Relaxed structures from a DFT study of a neutral As atom on Si's site in H-covered Si(001)-2×1, strained by +1.5% in its plane

They can include metastable forms and reference structures, such as a clean host or a free molecule. Learned potentials proposed many of the starting structures, and made any amorphous part.

A slab (AsH48Si223, net moment 1 μB), relaxed in r2SCAN+rVV10 with the first 64 atoms held:
272
Lattice="15.6054 0 0 0 15.6054 0 0 0 32.5" pbc="T T F"
H 1.144 1.951 6
H 2.758 1.951 6
H 5.045 1.951 6
H 6.659 1.951 6
H 8.946 1.951 6
H 10.56 1.951 6
H 12.848 1.951 6
H 14.462 1.951 6
H 1.144 5.852 6
H 2.758 5.852 6
H 5.045 5.852 6
H 6.659 5.852 6
H 8.946 5.852 6
H 10.56 5.852 6
H 12.848 5.852 6
H 14.462 5.852 6
H 1.144 9.753 6
H 2.758 9.753 6
H 5.045 9.753 6
H 6.659 9.753 6
H 8.946 9.753 6
H 10.56 9.753 6
H 12.848 9.753 6
H 14.462 9.753 6
H 1.144 13.655 6
H 2.758 13.655 6
H 5.045 13.655 6
H 6.659 13.655 6
H 8.946 13.655 6
H 10.56 13.655 6
H 12.848 13.655 6
H 14.462 13.655 6
Si 0 1.951 6.955
Si 3.901 1.951 6.955
Si 7.803 1.951 6.955
Si 11.704 1.951 6.955
Si 0 5.852 6.955
Si 3.901 5.852 6.955
Si 7.803 5.852 6.955
Si 11.704 5.852 6.955
Si 0 9.753 6.955
Si 3.901 9.753 6.955
Si 7.803 9.753 6.955
Si 11.704 9.753 6.955
Si 0 13.655 6.955
Si 3.901 13.655 6.955
Si 7.803 13.655 6.955
Si 11.704 13.655 6.955
Si 0 0 8.3
Si 3.901 0 8.3
Si 7.803 0 8.3
Si 11.704 0 8.3
Si 0 3.901 8.3
Si 3.901 3.901 8.3
Si 7.803 3.901 8.3
Si 11.704 3.901 8.3
Si 0 7.803 8.3
Si 3.901 7.803 8.3
Si 7.803 7.803 8.3
Si 11.704 7.803 8.3
Si 0 11.704 8.3
Si 3.901 11.704 8.3
Si 7.803 11.704 8.3
Si 11.704 11.704 8.3
Si 1.951 0 9.639
Si 5.852 0 9.646
Si 9.753 0 9.639
Si 13.655 0 9.646
Si 1.951 3.901 9.639
Si 5.852 3.901 9.646
Si 9.753 3.901 9.639
Si 13.655 3.901 9.646
Si 1.951 7.803 9.639
Si 5.852 7.803 9.646
Si 9.753 7.803 9.639
Si 13.655 7.803 9.646
Si 1.951 11.704 9.639
Si 5.852 11.704 9.646
Si 9.753 11.704 9.639
Si 13.655 11.704 9.646
Si 1.951 1.951 10.979
Si 5.852 1.951 10.992
Si 9.753 1.951 10.979
Si 13.655 1.951 10.991
Si 1.951 5.852 10.979
Si 5.852 5.852 10.992
Si 9.753 5.852 10.98
Si 13.655 5.852 10.992
Si 1.951 9.753 10.979
Si 5.852 9.753 10.992
Si 9.753 9.753 10.98
Si 13.655 9.753 10.992
Si 1.951 13.654 10.979
Si 5.852 13.655 10.992
Si 9.753 13.655 10.979
Si 13.655 13.655 10.991
Si 0.008 1.951 12.328
Si 3.894 1.951 12.328
Si 7.81 1.951 12.329
Si 11.697 1.951 12.329
Si 0.008 5.852 12.328
Si 3.894 5.852 12.328
Si 7.81 5.852 12.329
Si 11.697 5.852 12.329
Si 0.007 9.753 12.328
Si 3.894 9.754 12.328
Si 7.81 9.753 12.329
Si 11.697 9.754 12.329
Si 0.008 13.654 12.328
Si 3.894 13.655 12.328
Si 7.81 13.654 12.329
Si 11.697 13.655 12.329
Si 0.012 0 13.67
Si 3.89 0 13.671
Si 7.814 0 13.672
Si 11.693 0 13.672
Si 0.011 3.901 13.672
Si 3.89 3.902 13.672
Si 7.813 3.901 13.673
Si 11.693 3.902 13.672
Si 0.011 7.802 13.672
Si 3.89 7.803 13.672
Si 7.814 7.803 13.673
Si 11.693 7.803 13.672
Si 0.011 11.703 13.672
Si 3.89 11.704 13.672
Si 7.813 11.704 13.673
Si 11.693 11.704 13.672
Si 1.951 0 15.037
Si 5.851 0 14.99
Si 9.754 0 15.038
Si 13.656 0 14.988
Si 1.95 3.901 15.038
Si 5.852 3.901 14.991
Si 9.753 3.901 15.039
Si 13.655 3.901 14.991
Si 1.95 7.803 15.038
Si 5.851 7.803 14.991
Si 9.754 7.803 15.039
Si 13.655 7.803 14.991
Si 1.95 11.704 15.038
Si 5.852 11.704 14.991
Si 9.753 11.704 15.039
Si 13.655 11.704 14.991
Si 5.851 1.95 16.324
Si 13.656 1.949 16.322
Si 5.851 5.852 16.324
Si 13.655 5.852 16.324
Si 5.851 9.753 16.324
Si 13.655 9.753 16.324
Si 5.851 13.655 16.324
Si 13.656 13.656 16.322
Si 1.951 1.95 16.391
Si 9.754 1.95 16.392
Si 1.95 5.852 16.392
Si 9.754 5.852 16.392
Si 1.95 9.753 16.392
Si 9.754 9.753 16.392
Si 1.951 13.655 16.391
Si 9.754 13.655 16.392
Si 3.937 1.948 17.698
Si 7.766 1.948 17.697
Si 11.743 1.946 17.696
Si 15.569 1.95 17.698
Si 7.766 5.85 17.697
Si 3.937 5.851 17.698
Si 11.74 5.851 17.699
Si 15.569 5.851 17.699
Si 3.937 9.754 17.699
Si 7.766 9.756 17.697
Si 11.741 9.755 17.699
Si 15.569 9.754 17.7
Si 3.936 13.657 17.698
Si 7.766 13.658 17.698
Si 11.743 13.659 17.696
Si 15.57 13.655 17.698
Si 3.95 0 19.043
Si 7.753 0 19.044
Si 11.755 0 19.043
Si 15.556 0 19.042
Si 3.946 3.9 19.04
Si 7.751 3.899 19.037
Si 11.761 3.896 19.036
Si 15.556 3.9 19.041
Si 3.945 7.803 19.04
Si 7.751 7.803 19.035
Si 11.757 7.803 19.039
Si 15.556 7.802 19.042
Si 3.946 11.706 19.04
Si 7.751 11.706 19.037
Si 11.761 11.709 19.036
Si 15.556 11.705 19.042
Si 1.95 0 20.277
Si 9.754 0 20.277
Si 1.949 3.899 20.277
Si 9.756 3.88 20.26
Si 1.949 7.803 20.279
Si 9.753 7.803 20.266
Si 1.949 11.707 20.277
Si 9.755 11.725 20.261
Si 5.851 0 20.486
Si 13.655 0 20.485
Si 5.852 3.893 20.48
Si 13.657 3.894 20.484
Si 5.85 7.803 20.476
Si 13.653 7.803 20.485
Si 5.852 11.712 20.48
Si 13.656 11.71 20.484
Si 9.77 5.836 21.531
Si 9.769 9.77 21.533
Si 1.949 1.95 21.578
Si 9.755 1.946 21.573
Si 1.947 5.85 21.575
Si 1.947 9.755 21.575
Si 1.949 13.656 21.578
Si 9.755 13.659 21.573
Si 5.849 1.949 21.871
Si 13.656 1.948 21.87
Si 13.663 5.849 21.861
Si 5.825 5.85 21.851
Si 5.825 9.755 21.851
Si 13.662 9.756 21.862
Si 5.849 13.656 21.87
Si 13.656 13.657 21.87
Si 7.927 5.737 22.99
Si 11.576 5.817 23.049
Si 7.926 9.87 22.992
Si 0.123 1.949 23.076
Si 3.776 1.948 23.076
Si 7.926 1.937 23.065
Si 11.581 1.941 23.069
Si 0.124 5.849 23.078
Si 3.768 5.848 23.081
Si 0.124 9.756 23.078
Si 3.768 9.756 23.081
Si 11.576 9.788 23.051
Si 0.123 13.657 23.076
Si 3.776 13.657 23.076
Si 7.927 13.669 23.064
Si 11.58 13.665 23.068
As 8.564 7.801 24.099
Si 11.014 7.801 24.194
Si 0.744 0 24.274
Si 3.156 -0.001 24.274
Si 8.551 0 24.264
Si 10.957 0 24.266
Si 0.743 3.898 24.274
Si 3.154 3.895 24.275
Si 8.559 3.867 24.272
Si 10.961 3.884 24.265
Si 0.741 7.802 24.271
Si 3.152 7.802 24.272
Si 0.743 11.708 24.273
Si 3.154 11.709 24.274
Si 8.559 11.74 24.272
Si 10.961 11.722 24.265
H 8.077 7.797 25.528
H 0.229 0 25.676
H 3.673 0 25.675
H 8.025 0 25.662
H 11.479 0 25.666
H 0.227 3.901 25.676
H 3.671 3.901 25.677
H 8.007 3.923 25.658
H 11.483 3.912 25.664
H 0.227 7.802 25.674
H 3.671 7.803 25.674
H 11.319 7.801 25.654
H 0.227 11.704 25.676
H 3.671 11.704 25.676
H 8.007 11.685 25.659
H 11.483 11.696 25.664

A slab (AsH48Si223, net moment 1 μB), relaxed in r2SCAN+rVV10 with the first 64 atoms held:
272
Lattice="15.6054 0 0 0 15.6054 0 0 0 32.5" pbc="T T F"
H 1.144 1.951 6
H 2.758 1.951 6
H 5.045 1.951 6
H 6.659 1.951 6
H 8.946 1.951 6
H 10.56 1.951 6
H 12.848 1.951 6
H 14.462 1.951 6
H 1.144 5.852 6
H 2.758 5.852 6
H 5.045 5.852 6
H 6.659 5.852 6
H 8.946 5.852 6
H 10.56 5.852 6
H 12.848 5.852 6
H 14.462 5.852 6
H 1.144 9.753 6
H 2.758 9.753 6
H 5.045 9.753 6
H 6.659 9.753 6
H 8.946 9.753 6
H 10.56 9.753 6
H 12.848 9.753 6
H 14.462 9.753 6
H 1.144 13.655 6
H 2.758 13.655 6
H 5.045 13.655 6
H 6.659 13.655 6
H 8.946 13.655 6
H 10.56 13.655 6
H 12.848 13.655 6
H 14.462 13.655 6
Si 0 1.951 6.955
Si 3.901 1.951 6.955
Si 7.803 1.951 6.955
Si 11.704 1.951 6.955
Si 0 5.852 6.955
Si 3.901 5.852 6.955
Si 7.803 5.852 6.955
Si 11.704 5.852 6.955
Si 0 9.753 6.955
Si 3.901 9.753 6.955
Si 7.803 9.753 6.955
Si 11.704 9.753 6.955
Si 0 13.655 6.955
Si 3.901 13.655 6.955
Si 7.803 13.655 6.955
Si 11.704 13.655 6.955
Si 0 0 8.3
Si 3.901 0 8.3
Si 7.803 0 8.3
Si 11.704 0 8.3
Si 0 3.901 8.3
Si 3.901 3.901 8.3
Si 7.803 3.901 8.3
Si 11.704 3.901 8.3
Si 0 7.803 8.3
Si 3.901 7.803 8.3
Si 7.803 7.803 8.3
Si 11.704 7.803 8.3
Si 0 11.704 8.3
Si 3.901 11.704 8.3
Si 7.803 11.704 8.3
Si 11.704 11.704 8.3
Si 1.95 0 9.639
Si 5.852 0 9.646
Si 9.753 0 9.639
Si 13.655 0 9.646
Si 1.951 3.901 9.639
Si 5.852 3.901 9.646
Si 9.753 3.901 9.639
Si 13.655 3.901 9.646
Si 1.951 7.803 9.639
Si 5.852 7.803 9.646
Si 9.753 7.803 9.639
Si 13.655 7.803 9.646
Si 1.951 11.704 9.639
Si 5.852 11.704 9.646
Si 9.753 11.704 9.639
Si 13.655 11.704 9.646
Si 1.951 1.951 10.979
Si 5.852 1.951 10.991
Si 9.754 1.951 10.979
Si 13.655 1.951 10.991
Si 1.95 5.852 10.979
Si 5.852 5.852 10.992
Si 9.754 5.852 10.979
Si 13.655 5.852 10.991
Si 1.951 9.753 10.979
Si 5.852 9.753 10.991
Si 9.754 9.753 10.979
Si 13.655 9.753 10.991
Si 1.95 13.655 10.98
Si 5.852 13.655 10.991
Si 9.754 13.655 10.979
Si 13.654 13.655 10.991
Si 0.007 1.951 12.328
Si 3.894 1.951 12.328
Si 7.811 1.95 12.328
Si 11.697 1.951 12.329
Si 0.007 5.852 12.329
Si 3.894 5.852 12.328
Si 7.81 5.852 12.329
Si 11.697 5.852 12.329
Si 0.007 9.753 12.328
Si 3.894 9.754 12.328
Si 7.811 9.753 12.328
Si 11.697 9.754 12.329
Si 0.006 13.655 12.329
Si 3.894 13.655 12.328
Si 7.811 13.654 12.328
Si 11.697 13.655 12.329
Si 0.01 0 13.672
Si 3.891 0 13.671
Si 7.815 0 13.672
Si 11.694 0 13.672
Si 0.01 3.901 13.672
Si 3.891 3.901 13.671
Si 7.814 3.901 13.672
Si 11.694 3.901 13.672
Si 0.01 7.802 13.672
Si 3.891 7.803 13.671
Si 7.814 7.802 13.672
Si 11.694 7.803 13.672
Si 0.009 11.703 13.672
Si 3.891 11.704 13.671
Si 7.814 11.704 13.672
Si 11.693 11.704 13.672
Si 1.95 -0.001 15.036
Si 5.853 -0.001 14.99
Si 9.755 -0.001 15.038
Si 13.655 0.001 14.992
Si 1.951 3.901 15.037
Si 5.852 3.9 14.99
Si 9.754 3.9 15.038
Si 13.654 3.901 14.992
Si 1.951 7.803 15.036
Si 5.853 7.804 14.99
Si 9.754 7.804 15.038
Si 13.655 7.803 14.992
Si 1.95 11.705 15.036
Si 5.852 11.705 14.99
Si 9.754 11.705 15.038
Si 13.654 11.703 14.992
Si 5.852 1.95 16.323
Si 13.654 1.952 16.327
Si 5.852 5.852 16.321
Si 13.655 5.852 16.325
Si 5.852 9.754 16.323
Si 13.654 9.752 16.327
Si 5.853 13.655 16.324
Si 13.655 13.655 16.324
Si 1.949 1.95 16.388
Si 9.756 1.95 16.391
Si 1.95 5.852 16.389
Si 9.756 5.852 16.39
Si 1.95 9.754 16.388
Si 9.756 9.754 16.391
Si 1.95 13.655 16.389
Si 9.755 13.655 16.392
Si 3.936 1.945 17.695
Si 7.769 1.945 17.698
Si 11.738 1.948 17.704
Si 15.571 1.948 17.699
Si 3.938 5.852 17.696
Si 7.767 5.852 17.693
Si 11.74 5.852 17.701
Si 15.57 5.852 17.7
Si 3.936 9.76 17.695
Si 7.769 9.758 17.698
Si 11.739 9.756 17.704
Si 15.571 9.755 17.699
Si 3.938 13.654 17.696
Si 7.767 13.655 17.698
Si 11.742 13.655 17.699
Si 15.57 13.655 17.698
Si 3.944 3.899 19.033
Si 7.756 3.9 19.03
Si 11.756 3.903 19.044
Si 15.557 3.901 19.041
Si 3.943 7.805 19.033
Si 7.756 7.803 19.03
Si 11.755 7.8 19.044
Si 15.557 7.803 19.041
Si 3.951 11.707 19.04
Si 7.755 11.707 19.042
Si 11.756 11.707 19.043
Si 15.557 11.706 19.042
Si 3.95 15.602 19.041
Si 7.755 15.602 19.042
Si 11.755 15.602 19.043
Si 15.556 15.604 19.041
Si 1.952 3.897 20.278
Si 9.748 3.883 20.275
Si 1.951 7.807 20.277
Si 9.747 7.821 20.275
Si 1.952 11.706 20.276
Si 9.755 11.714 20.276
Si 1.95 15.603 20.276
Si 9.755 15.595 20.276
Si 5.855 3.879 20.466
Si 13.657 3.899 20.486
Si 5.854 7.823 20.466
Si 13.657 7.805 20.486
Si 5.852 11.712 20.482
Si 13.657 11.708 20.486
Si 5.852 15.597 20.482
Si 13.657 15.6 20.486
Si 9.815 5.852 21.532
Si 1.95 1.947 21.576
Si 9.759 1.937 21.566
Si 1.955 5.852 21.571
Si 1.95 9.757 21.576
Si 9.759 9.767 21.566
Si 1.951 13.655 21.579
Si 9.755 13.654 21.578
Si 5.786 5.852 21.791
Si 5.845 1.941 21.863
Si 13.659 1.947 21.867
Si 13.669 5.852 21.859
Si 5.845 9.762 21.863
Si 13.658 9.757 21.867
Si 5.853 13.654 21.871
Si 13.655 13.655 21.873
Si 7.926 1.923 23.048
As 7.935 5.852 23.036
Si 7.926 9.78 23.048
Si 0.125 1.948 23.075
Si 3.777 1.945 23.073
Si 11.581 1.939 23.064
Si 0.132 5.852 23.077
Si 3.773 5.851 23.089
Si 11.598 5.852 23.079
Si 0.125 9.756 23.076
Si 3.776 9.759 23.073
Si 11.581 9.765 23.064
Si 0.124 13.655 23.076
Si 3.78 13.654 23.075
Si 7.928 13.654 23.072
Si 11.581 13.654 23.075
Si 8.588 3.836 24.237
Si 8.587 7.867 24.237
Si 0.746 -0.001 24.273
Si 0.748 3.899 24.271
Si 3.16 3.892 24.273
Si 10.981 3.889 24.251
Si 0.748 7.805 24.271
Si 3.16 7.811 24.273
Si 10.98 7.815 24.251
Si 0.746 11.705 24.273
Si 3.158 11.706 24.273
Si 8.553 11.708 24.266
Si 10.959 11.705 24.266
Si 3.158 15.602 24.273
Si 8.553 15.601 24.266
Si 10.959 15.603 24.266
H 7.992 4.01 25.594
H 7.992 7.694 25.593
H 0.231 0.002 25.675
H 3.676 0.002 25.674
H 8.024 0.012 25.662
H 11.479 0.01 25.666
H 0.235 3.903 25.674
H 3.68 3.899 25.673
H 11.469 3.907 25.662
H 0.236 7.8 25.674
H 3.68 7.805 25.673
H 11.467 7.797 25.662
H 0.231 11.702 25.675
H 3.677 11.701 25.674
H 8.023 11.691 25.662
H 11.479 11.694 25.667

A slab (AsH48Si223, net moment 1 μB), relaxed in r2SCAN+rVV10 with the first 64 atoms held:
272
Lattice="15.6054 0 0 0 15.6054 0 0 0 32.5" pbc="T T F"
H 1.144 1.951 6
H 2.758 1.951 6
H 5.045 1.951 6
H 6.659 1.951 6
H 8.946 1.951 6
H 10.56 1.951 6
H 12.848 1.951 6
H 14.462 1.951 6
H 1.144 5.852 6
H 2.758 5.852 6
H 5.045 5.852 6
H 6.659 5.852 6
H 8.946 5.852 6
H 10.56 5.852 6
H 12.848 5.852 6
H 14.462 5.852 6
H 1.144 9.753 6
H 2.758 9.753 6
H 5.045 9.753 6
H 6.659 9.753 6
H 8.946 9.753 6
H 10.56 9.753 6
H 12.848 9.753 6
H 14.462 9.753 6
H 1.144 13.655 6
H 2.758 13.655 6
H 5.045 13.655 6
H 6.659 13.655 6
H 8.946 13.655 6
H 10.56 13.655 6
H 12.848 13.655 6
H 14.462 13.655 6
Si 0 1.951 6.955
Si 3.901 1.951 6.955
Si 7.803 1.951 6.955
Si 11.704 1.951 6.955
Si 0 5.852 6.955
Si 3.901 5.852 6.955
Si 7.803 5.852 6.955
Si 11.704 5.852 6.955
Si 0 9.753 6.955
Si 3.901 9.753 6.955
Si 7.803 9.753 6.955
Si 11.704 9.753 6.955
Si 0 13.655 6.955
Si 3.901 13.655 6.955
Si 7.803 13.655 6.955
Si 11.704 13.655 6.955
Si 0 0 8.3
Si 3.901 0 8.3
Si 7.803 0 8.3
Si 11.704 0 8.3
Si 0 3.901 8.3
Si 3.901 3.901 8.3
Si 7.803 3.901 8.3
Si 11.704 3.901 8.3
Si 0 7.803 8.3
Si 3.901 7.803 8.3
Si 7.803 7.803 8.3
Si 11.704 7.803 8.3
Si 0 11.704 8.3
Si 3.901 11.704 8.3
Si 7.803 11.704 8.3
Si 11.704 11.704 8.3
Si 1.951 0 9.639
Si 5.852 0 9.646
Si 9.753 0 9.639
Si 13.655 0 9.645
Si 1.951 3.901 9.639
Si 5.852 3.902 9.646
Si 9.753 3.901 9.639
Si 13.655 3.901 9.646
Si 1.951 7.803 9.639
Si 5.852 7.803 9.646
Si 9.753 7.803 9.639
Si 13.655 7.803 9.646
Si 1.951 11.704 9.639
Si 5.852 11.704 9.646
Si 9.753 11.704 9.639
Si 13.655 11.704 9.645
Si 1.951 1.951 10.979
Si 5.852 1.951 10.992
Si 9.754 1.951 10.98
Si 13.655 1.95 10.991
Si 1.951 5.852 10.98
Si 5.852 5.852 10.992
Si 9.754 5.852 10.98
Si 13.655 5.852 10.991
Si 1.951 9.753 10.98
Si 5.852 9.753 10.992
Si 9.754 9.753 10.98
Si 13.655 9.753 10.991
Si 1.951 13.655 10.98
Si 5.852 13.655 10.992
Si 9.753 13.655 10.98
Si 13.655 13.655 10.991
Si 0.007 1.95 12.329
Si 3.894 1.951 12.329
Si 7.81 1.951 12.329
Si 11.697 1.951 12.329
Si 0.007 5.852 12.329
Si 3.894 5.852 12.329
Si 7.81 5.852 12.329
Si 11.697 5.852 12.329
Si 0.007 9.753 12.329
Si 3.894 9.754 12.329
Si 7.81 9.753 12.329
Si 11.697 9.754 12.329
Si 0.007 13.655 12.328
Si 3.894 13.655 12.33
Si 7.81 13.655 12.33
Si 11.697 13.654 12.328
Si 0.01 0 13.672
Si 3.89 0.001 13.673
Si 7.813 0 13.673
Si 11.693 0 13.672
Si 0.01 3.901 13.672
Si 3.89 3.902 13.672
Si 7.815 3.902 13.672
Si 11.694 3.901 13.672
Si 0.01 7.803 13.672
Si 3.89 7.803 13.672
Si 7.814 7.802 13.672
Si 11.694 7.803 13.672
Si 0.011 11.704 13.672
Si 3.891 11.704 13.673
Si 7.814 11.704 13.673
Si 11.694 11.704 13.672
Si 1.95 0 15.038
Si 5.852 0 14.993
Si 9.754 0 15.038
Si 13.654 -0.001 14.992
Si 1.95 3.9 15.038
Si 5.853 3.901 14.99
Si 9.755 3.9 15.038
Si 13.655 3.901 14.992
Si 1.95 7.804 15.038
Si 5.852 7.803 14.99
Si 9.754 7.804 15.038
Si 13.654 7.803 14.992
Si 1.95 11.704 15.037
Si 5.853 11.704 14.993
Si 9.754 11.704 15.038
Si 13.655 11.704 14.991
Si 5.852 1.952 16.326
Si 13.655 1.95 16.324
Si 5.852 5.852 16.322
Si 13.655 5.852 16.325
Si 5.852 9.752 16.326
Si 13.655 9.754 16.324
Si 5.852 13.655 16.327
Si 13.655 13.655 16.325
Si 1.947 1.95 16.392
Si 9.758 1.95 16.392
Si 1.948 5.852 16.39
Si 9.757 5.852 16.39
Si 1.946 9.754 16.391
Si 9.757 9.754 16.392
Si 1.95 13.655 16.392
Si 9.754 13.655 16.392
Si 3.938 1.948 17.698
Si 7.766 1.948 17.698
Si 11.743 1.949 17.7
Si 15.567 1.949 17.7
Si 3.934 5.853 17.693
Si 7.77 5.851 17.693
Si 11.74 5.852 17.701
Si 15.57 5.852 17.701
Si 3.938 9.756 17.698
Si 7.766 9.756 17.699
Si 11.743 9.755 17.7
Si 15.566 9.755 17.7
Si 3.936 13.655 17.701
Si 7.769 13.654 17.701
Si 11.739 13.656 17.701
Si 15.57 13.654 17.701
Si 3.95 0.001 19.045
Si 7.756 0 19.045
Si 11.756 0 19.044
Si 15.556 -0.001 19.044
Si 3.937 3.904 19.035
Si 7.767 3.902 19.035
Si 11.759 3.9 19.042
Si 15.55 3.9 19.041
Si 3.937 7.802 19.034
Si 7.768 7.801 19.035
Si 11.76 7.804 19.042
Si 15.551 7.804 19.041
Si 3.948 11.704 19.044
Si 7.754 11.703 19.045
Si 11.754 11.705 19.044
Si 15.554 11.704 19.044
Si 9.756 -0.001 20.279
Si 1.943 3.895 20.276
Si 9.76 3.896 20.277
Si 1.945 7.808 20.276
Si 9.761 7.809 20.277
Si 1.948 11.705 20.279
Si 9.754 11.706 20.279
Si 1.95 15.603 20.278
Si 5.852 3.824 20.439
Si 5.851 7.88 20.439
Si 5.853 -0.001 20.483
Si 13.655 0.001 20.488
Si 13.655 3.9 20.491
Si 13.655 7.804 20.491
Si 5.851 11.706 20.483
Si 13.655 11.703 20.488
Si 1.949 1.947 21.581
Si 9.755 1.948 21.582
Si 1.929 5.852 21.559
Si 9.775 5.852 21.56
Si 1.949 9.756 21.581
Si 9.756 9.757 21.581
Si 1.95 13.654 21.579
Si 9.754 13.655 21.58
Si 5.853 1.935 21.883
Si 13.655 1.95 21.872
As 5.853 5.852 21.864
Si 13.655 5.852 21.874
Si 5.852 9.769 21.883
Si 13.655 9.754 21.872
Si 5.852 13.655 21.872
Si 13.655 13.655 21.872
Si 0.122 1.947 23.079
Si 3.777 1.941 23.077
Si 7.927 1.942 23.08
Si 11.583 1.945 23.079
Si 0.126 5.852 23.076
Si 3.701 5.853 23.095
Si 8.005 5.851 23.098
Si 11.579 5.852 23.076
Si 0.122 9.758 23.079
Si 3.777 9.762 23.078
Si 7.927 9.763 23.078
Si 11.583 9.757 23.079
Si 0.124 13.654 23.076
Si 3.778 13.654 23.074
Si 7.927 13.655 23.074
Si 11.581 13.655 23.076
Si 0.749 3.9 24.27
Si 3.161 3.885 24.279
Si 8.547 3.886 24.282
Si 10.958 3.9 24.27
Si 0.748 7.804 24.269
Si 3.16 7.818 24.28
Si 8.545 7.819 24.281
Si 10.957 7.804 24.27
Si 0.745 11.708 24.275
Si 3.155 11.711 24.276
Si 8.55 11.712 24.276
Si 10.96 11.708 24.275
Si 0.745 15.602 24.275
Si 3.155 15.598 24.275
Si 8.55 15.598 24.276
Si 10.96 15.601 24.275
H 0.245 3.909 25.676
H 3.687 3.91 25.676
H 8.022 3.909 25.68
H 11.463 3.909 25.676
H 0.244 7.794 25.676
H 3.686 7.793 25.677
H 8.021 7.795 25.678
H 11.461 7.795 25.676
H 0.228 11.707 25.677
H 3.675 11.707 25.676
H 8.029 11.707 25.676
H 11.476 11.706 25.677
H 0.229 15.603 25.677
H 3.676 15.603 25.675
H 8.03 15.602 25.676
H 11.476 15.603 25.677
